Relaxed structures from a DFT study of C on Si's site next to interstitial O in Si3N4 (P63/m)

They can include metastable forms, forms that only their symmetry keeps from distorting, and reference structures, such as a clean host or a free molecule. Many lattices were held, and may come from another functional. Learned potentials proposed many of the starting structures, and made any amorphous part.

A supercell with the defect (1 C, 48 N, 1 O and 35 Si atoms, charge -2), relaxed in r2SCAN:
85
Lattice="3.8027 -6.5865 -5.8122 3.8027 6.5865 -5.8122 7.6055 0 5.8122" pbc="T T T"
O 7.803 -0.043 -10.88
N 9.653 -0.246 -9.515
N 6.591 2.189 -9.453
N 6.203 -1.992 -9.422
Si 9.989 -1.207 -8.072
Si 5.38 -1.509 -7.98
Si 7.392 2.706 -7.987
N 9.989 -0.237 -6.609
Si 9.805 1.494 -6.561
Si 7.812 -2.667 -6.514
N 6.242 -1.932 -6.538
Si 5.205 1.171 -6.531
N 6.601 2.17 -6.543
N 5.258 -4.435 -5.123
Si 3.609 -3.91 -5.098
N 3.793 -2.185 -5.106
N 8.627 -2.172 -5.07
N 11.41 -2.197 -5.09
Si 5.39 -1.53 -5.08
Si 13.003 -1.509 -5.079
Si 10.033 -1.152 -5.114
N 5.211 0.198 -5.09
N 12.734 0.209 -5.082
N 8.976 1.856 -5.103
Si 7.431 2.734 -5.089
N 7.709 4.324 -5.058
N 4.812 4.439 -4.952
C 4.913 5.845 -4.662
Si 5.966 -5.046 -3.68
Si 9.823 1.512 -3.654
N 7.593 -4.436 -3.627
N 10.382 -4.395 -3.636
Si 7.81 -2.701 -3.625
N 6.245 -1.961 -3.629
N 10.007 -0.215 -3.642
Si 5.207 1.136 -3.632
Si 12.79 1.171 -3.636
N 3.789 2.138 -3.63
N 6.596 2.15 -3.643
N 11.411 2.209 -3.618
Si 3.961 3.825 -3.57
N 5.182 -4.587 -2.193
Si 11.196 -3.895 -2.185
N 3.817 -2.183 -2.215
N 8.633 -2.202 -2.181
N 11.394 -2.177 -2.166
Si 5.401 -1.519 -2.163
Si 10.013 -1.151 -2.187
N 5.248 0.205 -2.183
N 12.808 0.219 -2.18
N 8.996 1.98 -2.191
Si 7.394 2.669 -2.204
N 4.802 4.361 -2.163
N 7.599 4.393 -2.191
Si 9.2 5.061 -2.189
Si 2.446 -1.106 -2.11
N 2.478 -0.095 -0.838
Si 2.243 1.515 -0.763
Si 8.977 -5.432 -0.727
N 7.596 -4.398 -0.734
N 10.384 -4.41 -0.734
Si 7.809 -2.68 -0.718
N 6.271 -1.935 -0.731
N 9.985 -0.193 -0.74
Si 5.165 1.145 -0.724
Si 9.829 1.541 -0.728
N 3.827 2.232 -0.721
N 6.592 2.175 -0.741
N 11.429 2.228 -0.681
Si 11.642 3.96 -0.682
N 10.021 4.607 -0.721
N 8.635 -2.201 0.729
Si 5.352 -1.541 0.73
Si 10.014 -1.155 0.72
N 5.266 0.214 0.727
N 8.978 1.97 0.72
Si 7.393 2.671 0.712
Si 7.833 -2.653 2.213
N 6.28 -1.922 2.199
N 9.958 -0.229 2.154
Si 5.198 1.138 2.164
Si 9.787 1.479 2.186
N 5.192 0.203 3.63
N 8.983 2.052 3.603
N 8.653 -2.179 3.674

A supercell with the defect (1 C, 48 N, 1 O and 35 Si atoms, charge -2), relaxed in HSE06:
85
Lattice="3.8027 -6.5865 -5.8122 3.8027 6.5865 -5.8122 7.6055 0 5.8122" pbc="T T T"
O 7.814 -0.043 -10.889
N 9.642 -0.248 -9.513
N 6.591 2.187 -9.454
N 6.201 -1.991 -9.422
Si 9.987 -1.207 -8.07
Si 5.378 -1.51 -7.979
Si 7.391 2.706 -7.987
N 9.991 -0.237 -6.609
Si 9.807 1.495 -6.561
Si 7.812 -2.665 -6.511
N 6.24 -1.933 -6.537
Si 5.203 1.171 -6.53
N 6.601 2.168 -6.543
N 5.258 -4.433 -5.124
Si 3.607 -3.91 -5.1
N 3.792 -2.185 -5.109
N 8.627 -2.171 -5.067
N 11.409 -2.197 -5.091
Si 5.389 -1.533 -5.08
Si 13.003 -1.51 -5.08
Si 10.034 -1.151 -5.113
N 5.21 0.197 -5.089
N 12.737 0.209 -5.081
N 8.979 1.853 -5.103
Si 7.434 2.728 -5.09
N 7.715 4.317 -5.057
N 4.807 4.446 -4.947
C 4.908 5.844 -4.653
Si 5.962 -5.046 -3.681
Si 9.824 1.514 -3.652
N 7.591 -4.44 -3.627
N 10.381 -4.394 -3.638
Si 7.81 -2.704 -3.624
N 6.244 -1.964 -3.63
N 10.008 -0.214 -3.643
Si 5.206 1.134 -3.631
Si 12.79 1.17 -3.635
N 3.788 2.137 -3.628
N 6.595 2.149 -3.644
N 11.412 2.21 -3.615
Si 3.959 3.824 -3.566
N 5.181 -4.587 -2.192
Si 11.193 -3.893 -2.187
N 3.817 -2.183 -2.22
N 8.633 -2.202 -2.181
N 11.392 -2.176 -2.167
Si 5.402 -1.521 -2.164
Si 10.013 -1.149 -2.188
N 5.249 0.203 -2.183
N 12.807 0.219 -2.178
N 8.996 1.982 -2.19
Si 7.392 2.67 -2.205
N 4.8 4.362 -2.161
N 7.597 4.394 -2.192
Si 9.199 5.059 -2.191
Si 2.45 -1.103 -2.115
N 2.49 -0.088 -0.85
Si 2.244 1.519 -0.765
Si 8.977 -5.433 -0.727
N 7.597 -4.399 -0.734
N 10.382 -4.408 -0.736
Si 7.811 -2.682 -0.717
N 6.271 -1.938 -0.732
N 9.986 -0.191 -0.742
Si 5.161 1.143 -0.724
Si 9.83 1.544 -0.727
N 3.828 2.235 -0.719
N 6.59 2.174 -0.742
N 11.43 2.231 -0.677
Si 11.643 3.964 -0.679
N 10.021 4.606 -0.722
N 8.635 -2.2 0.73
Si 5.355 -1.544 0.73
Si 10.015 -1.154 0.718
N 5.266 0.212 0.728
N 8.978 1.971 0.721
Si 7.391 2.671 0.71
Si 7.835 -2.653 2.215
N 6.281 -1.924 2.199
N 9.959 -0.228 2.151
Si 5.197 1.137 2.164
Si 9.787 1.48 2.188
N 5.192 0.202 3.63
N 8.981 2.054 3.603
N 8.654 -2.176 3.676

A supercell with the defect (1 C, 48 N, 1 O and 35 Si atoms, charge -2), relaxed in PBEsol:
85
Lattice="3.8027 -6.5865 -5.8122 3.8027 6.5865 -5.8122 7.6055 0 5.8122" pbc="T T T"
O 7.79 -0.032 -10.888
N 9.653 -0.234 -9.527
N 6.578 2.183 -9.451
N 6.217 -2 -9.425
Si 10.001 -1.19 -8.081
Si 5.39 -1.524 -7.981
Si 7.376 2.706 -7.986
N 9.992 -0.222 -6.615
Si 9.799 1.511 -6.561
Si 7.832 -2.669 -6.516
N 6.257 -1.939 -6.539
Si 5.196 1.157 -6.53
N 6.589 2.167 -6.54
N 5.257 -4.415 -5.124
Si 3.595 -3.916 -5.097
N 3.793 -2.19 -5.106
N 8.645 -2.172 -5.07
N 11.414 -2.195 -5.089
Si 5.397 -1.552 -5.08
Si 13.016 -1.52 -5.081
Si 10.046 -1.136 -5.117
N 5.205 0.18 -5.091
N 12.723 0.197 -5.083
N 8.965 1.873 -5.104
Si 7.414 2.745 -5.088
N 7.677 4.348 -5.051
N 4.835 4.452 -4.962
C 4.925 5.861 -4.684
Si 5.963 -5.035 -3.68
Si 9.816 1.53 -3.653
N 7.595 -4.439 -3.626
N 10.372 -4.394 -3.635
Si 7.828 -2.706 -3.625
N 6.257 -1.972 -3.627
N 10.01 -0.2 -3.643
Si 5.2 1.122 -3.633
Si 12.779 1.158 -3.636
N 3.792 2.138 -3.635
N 6.584 2.148 -3.645
N 11.41 2.21 -3.616
Si 3.984 3.827 -3.577
N 5.175 -4.573 -2.194
Si 11.184 -3.892 -2.183
N 3.815 -2.183 -2.217
N 8.648 -2.199 -2.179
N 11.397 -2.177 -2.165
Si 5.408 -1.537 -2.163
Si 10.024 -1.137 -2.187
N 5.244 0.19 -2.183
N 12.803 0.206 -2.18
N 8.987 1.992 -2.19
Si 7.378 2.672 -2.204
N 4.822 4.362 -2.167
N 7.599 4.394 -2.188
Si 9.205 5.044 -2.191
Si 2.455 -1.095 -2.101
N 2.477 -0.102 -0.8
Si 2.237 1.522 -0.758
Si 8.968 -5.444 -0.728
N 7.596 -4.398 -0.734
N 10.372 -4.415 -0.735
Si 7.824 -2.681 -0.716
N 6.273 -1.95 -0.726
N 9.991 -0.179 -0.738
Si 5.156 1.13 -0.724
Si 9.826 1.557 -0.727
N 3.826 2.228 -0.724
N 6.578 2.173 -0.741
N 11.432 2.229 -0.679
Si 11.66 3.959 -0.68
N 10.031 4.593 -0.724
N 8.649 -2.197 0.731
Si 5.349 -1.554 0.731
Si 10.026 -1.142 0.724
N 5.274 0.202 0.727
N 8.971 1.98 0.722
Si 7.379 2.676 0.711
Si 7.848 -2.655 2.213
N 6.285 -1.935 2.194
N 9.965 -0.217 2.165
Si 5.194 1.127 2.164
Si 9.785 1.495 2.188
N 5.188 0.189 3.629
N 8.979 2.059 3.609
N 8.667 -2.177 3.673

A supercell with the defect (1 C, 48 N, 1 O and 35 Si atoms, charge -2), relaxed in RPBE:
85
Lattice="3.8027 -6.5865 -5.8122 3.8027 6.5865 -5.8122 7.6055 0 5.8122" pbc="T T T"
O 7.79 -0.037 -10.891
N 9.664 -0.234 -9.528
N 6.579 2.184 -9.453
N 6.215 -2.001 -9.426
Si 10 -1.191 -8.08
Si 5.39 -1.521 -7.982
Si 7.378 2.706 -7.987
N 9.988 -0.224 -6.614
Si 9.797 1.508 -6.562
Si 7.829 -2.666 -6.517
N 6.258 -1.931 -6.54
Si 5.199 1.158 -6.531
N 6.593 2.166 -6.541
N 5.26 -4.413 -5.124
Si 3.598 -3.912 -5.097
N 3.793 -2.185 -5.106
N 8.64 -2.167 -5.07
N 11.411 -2.197 -5.09
Si 5.398 -1.548 -5.08
Si 13.011 -1.52 -5.081
Si 10.042 -1.137 -5.117
N 5.21 0.184 -5.091
N 12.719 0.198 -5.083
N 8.962 1.866 -5.104
Si 7.417 2.747 -5.089
N 7.675 4.351 -5.054
N 4.841 4.44 -4.964
C 4.927 5.857 -4.684
Si 5.965 -5.035 -3.68
Si 9.814 1.528 -3.653
N 7.597 -4.439 -3.625
N 10.376 -4.398 -3.634
Si 7.826 -2.704 -3.626
N 6.258 -1.966 -3.627
N 10.006 -0.202 -3.643
Si 5.203 1.123 -3.633
Si 12.779 1.161 -3.636
N 3.791 2.136 -3.634
N 6.588 2.147 -3.646
N 11.408 2.212 -3.616
Si 3.981 3.825 -3.578
N 5.174 -4.578 -2.195
Si 11.186 -3.894 -2.183
N 3.815 -2.182 -2.218
N 8.644 -2.197 -2.179
N 11.397 -2.177 -2.165
Si 5.408 -1.534 -2.163
Si 10.021 -1.138 -2.186
N 5.251 0.192 -2.183
N 12.808 0.208 -2.182
N 8.986 1.988 -2.19
Si 7.38 2.671 -2.204
N 4.818 4.365 -2.169
N 7.599 4.394 -2.189
Si 9.205 5.047 -2.191
Si 2.453 -1.094 -2.1
N 2.487 -0.104 -0.798
Si 2.241 1.518 -0.758
Si 8.968 -5.442 -0.728
N 7.594 -4.397 -0.733
N 10.373 -4.414 -0.733
Si 7.821 -2.679 -0.716
N 6.274 -1.944 -0.726
N 9.984 -0.181 -0.738
Si 5.158 1.131 -0.724
Si 9.825 1.554 -0.727
N 3.828 2.23 -0.724
N 6.582 2.168 -0.741
N 11.431 2.226 -0.681
Si 11.657 3.956 -0.681
N 10.029 4.593 -0.724
N 8.645 -2.195 0.731
Si 5.348 -1.553 0.731
Si 10.022 -1.143 0.724
N 5.276 0.203 0.728
N 8.97 1.975 0.722
Si 7.38 2.672 0.711
Si 7.846 -2.651 2.214
N 6.286 -1.928 2.195
N 9.957 -0.22 2.165
Si 5.197 1.127 2.165
Si 9.783 1.491 2.188
N 5.191 0.191 3.631
N 8.978 2.053 3.61
N 8.663 -2.172 3.675
